Relaxed structures from a DFT study of the etch step (*Si)3SiH + HF(g) → (*Si)2SiHF + *SiH (HF breaking the Si-Si back bond) on Si(111), with one H on each top Si atom

They can include metastable forms and reference structures, such as a clean host or a free molecule. Learned potentials proposed many of the starting structures, and made any amorphous part.

A slab (FH19Si54), relaxed in r2SCAN+rVV10 with the first 27 atoms held:
74
Lattice="11.531 0 0 -5.7655 9.9861 0 0 0 25" pbc="T T F"
H 1.922 1.11 6
H 5.765 1.11 6
H 9.609 1.11 6
H 0 4.438 6
H 3.844 4.438 6
H 7.687 4.438 6
H -1.922 7.767 6
H 1.922 7.767 6
H 5.766 7.767 6
Si 1.922 1.11 7.496
Si 5.765 1.11 7.496
Si 9.609 1.11 7.496
Si 0 4.438 7.496
Si 3.844 4.438 7.496
Si 7.687 4.438 7.496
Si -1.922 7.767 7.496
Si 1.922 7.767 7.496
Si 5.766 7.767 7.496
Si 0 0 8.28
Si 3.844 0 8.28
Si 7.687 0 8.28
Si -1.922 3.329 8.28
Si 1.922 3.329 8.28
Si 5.766 3.329 8.28
Si -3.844 6.657 8.28
Si 0 6.657 8.28
Si 3.844 6.657 8.28
Si 0.001 0 10.629
Si 3.842 0.001 10.63
Si 7.689 0 10.63
Si -1.921 3.328 10.63
Si 1.922 3.328 10.63
Si 5.766 3.33 10.631
Si 0 6.654 10.625
Si 3.846 6.656 10.63
Si 7.686 6.656 10.63
Si 0.001 2.218 11.418
Si 3.845 2.219 11.42
Si 7.688 2.219 11.42
Si -1.921 5.548 11.412
Si 1.923 5.548 11.412
Si 5.766 5.547 11.424
Si -3.843 8.875 11.416
Si 0.001 8.873 11.405
Si 3.845 8.875 11.416
Si 0.001 2.219 13.77
Si 3.836 2.226 13.775
Si 7.697 2.226 13.775
Si -1.92 5.545 13.76
Si 1.922 5.545 13.76
Si 5.767 5.545 13.778
Si -3.844 8.875 13.767
Si 0.001 8.858 13.753
Si 3.847 8.874 13.767
Si 1.921 1.105 14.534
Si 5.767 1.097 14.488
Si 9.613 1.105 14.534
Si 0.001 4.439 14.528
Si 3.84 4.445 14.542
Si 7.694 4.445 14.542
Si -1.923 7.762 14.526
Si 1.926 7.762 14.526
Si 5.767 7.765 14.535
H 5.768 1.022 15.995
H 1.923 1.105 16.029
H 9.612 1.105 16.029
H 0.002 4.444 16.023
H 3.814 4.455 16.033
H 7.72 4.454 16.033
H -1.913 7.764 16.021
H 1.917 7.765 16.021
H 5.768 7.772 16.029
H 5.769 2.359 16.954
F 5.765 3.159 17.43

A slab (FH19Si54), relaxed in r2SCAN+rVV10 with the first 27 atoms held:
74
Lattice="11.531 0 0 -5.7655 9.9861 0 0 0 25" pbc="T T F"
H 1.922 1.11 6
H 5.765 1.11 6
H 9.609 1.11 6
H 0 4.438 6
H 3.844 4.438 6
H 7.687 4.438 6
H -1.922 7.767 6
H 1.922 7.767 6
H 5.766 7.767 6
Si 1.922 1.11 7.496
Si 5.765 1.11 7.496
Si 9.609 1.11 7.496
Si 0 4.438 7.496
Si 3.844 4.438 7.496
Si 7.687 4.438 7.496
Si -1.922 7.767 7.496
Si 1.922 7.767 7.496
Si 5.766 7.767 7.496
Si 0 0 8.28
Si 3.844 0 8.28
Si 7.687 0 8.28
Si -1.922 3.329 8.28
Si 1.922 3.329 8.28
Si 5.766 3.329 8.28
Si -3.844 6.657 8.28
Si 0 6.657 8.28
Si 3.844 6.657 8.28
Si 0 0 10.628
Si 7.687 0 10.629
Si -1.922 3.329 10.629
Si 1.921 3.33 10.63
Si 5.767 3.328 10.629
Si -3.841 6.658 10.629
Si 0.001 6.656 10.631
Si 3.842 6.657 10.63
Si -1.922 9.983 10.628
Si 0 2.218 11.414
Si 3.844 2.217 11.41
Si 7.688 2.218 11.416
Si -1.921 5.547 11.418
Si 1.923 5.547 11.426
Si 5.767 5.548 11.41
Si -3.844 8.876 11.417
Si 0.001 8.876 11.418
Si 3.844 8.877 11.415
Si -0.002 2.219 13.763
Si 3.844 2.206 13.76
Si 7.689 2.218 13.768
Si -1.919 5.548 13.77
Si 1.913 5.553 13.784
Si 5.777 5.554 13.76
Si -3.842 8.875 13.769
Si 0.001 8.874 13.769
Si 3.842 8.877 13.764
Si 1.918 1.109 14.528
Si 5.768 1.107 14.53
Si 9.611 1.108 14.529
Si -0.005 4.432 14.541
Si 3.853 4.433 14.493
Si 7.69 4.436 14.531
Si -1.921 7.766 14.534
Si 1.924 7.775 14.542
Si 5.764 7.77 14.53
H 1.924 1.115 16.024
H 5.761 1.114 16.025
H 9.613 1.107 16.024
H -0.015 4.421 16.034
H 3.907 4.401 15.999
H 7.679 4.44 16.026
H -1.922 7.768 16.029
H 1.928 7.791 16.034
H 5.762 7.762 16.025
H 2.755 5.083 17.075
F 2.106 5.477 17.611

A slab (FH19Si54), relaxed in r2SCAN+rVV10 with the first 27 atoms held:
74
Lattice="11.531 0 0 -5.7655 9.9861 0 0 0 25" pbc="T T F"
H 1.922 1.11 6
H 5.765 1.11 6
H 9.609 1.11 6
H 0 4.438 6
H 3.844 4.438 6
H 7.687 4.438 6
H -1.922 7.767 6
H 1.922 7.767 6
H 5.766 7.767 6
Si 1.922 1.11 7.496
Si 5.765 1.11 7.496
Si 9.609 1.11 7.496
Si 0 4.438 7.496
Si 3.844 4.438 7.496
Si 7.687 4.438 7.496
Si -1.922 7.767 7.496
Si 1.922 7.767 7.496
Si 5.766 7.767 7.496
Si 0 0 8.28
Si 3.844 0 8.28
Si 7.687 0 8.28
Si -1.922 3.329 8.28
Si 1.922 3.329 8.28
Si 5.766 3.329 8.28
Si -3.844 6.657 8.28
Si 0 6.657 8.28
Si 3.844 6.657 8.28
Si 3.848 0.031 10.646
Si 1.914 3.324 10.642
Si 5.765 3.336 10.63
Si 9.601 3.318 10.63
Si 0.027 6.644 10.645
Si -3.79 6.689 10.586
Si 3.849 6.652 10.63
Si 1.911 9.979 10.63
Si 5.753 9.984 10.63
Si 5.831 5.585 11.305
Si -0.011 2.212 11.43
Si 7.675 2.211 11.418
Si -1.913 5.54 11.398
Si -3.844 8.888 11.398
Si -0.011 8.869 11.423
Si 3.831 8.868 11.418
Si 3.839 2.254 11.476
Si 1.949 5.524 11.475
Si 5.839 5.586 13.614
H 4.554 4.839 13.738
Si -1.998 5.526 13.738
Si -3.901 8.816 13.739
Si -0.043 2.193 13.784
Si 7.639 2.187 13.77
Si 3.794 8.847 13.77
Si -0.041 8.851 13.776
Si 3.772 2.165 13.852
Si 1.844 5.51 13.85
Si 1.851 1.011 14.535
Si 9.563 1.08 14.535
Si -0.116 4.424 14.534
Si 7.631 4.407 14.513
Si -1.972 7.736 14.519
Si 5.71 7.727 14.514
Si 5.727 1.076 14.564
Si 1.876 7.745 14.564
Si 3.228 4.08 15.115
H 1.836 0.957 16.028
H 9.565 1.081 16.03
H -0.171 4.438 16.026
H 7.605 4.466 16.004
H -1.981 7.729 16.015
H 5.749 7.675 16.005
H 5.775 1.06 16.058
F 4.37 4.739 16.053
H 1.887 7.794 16.058
H 2.305 3.549 16.165
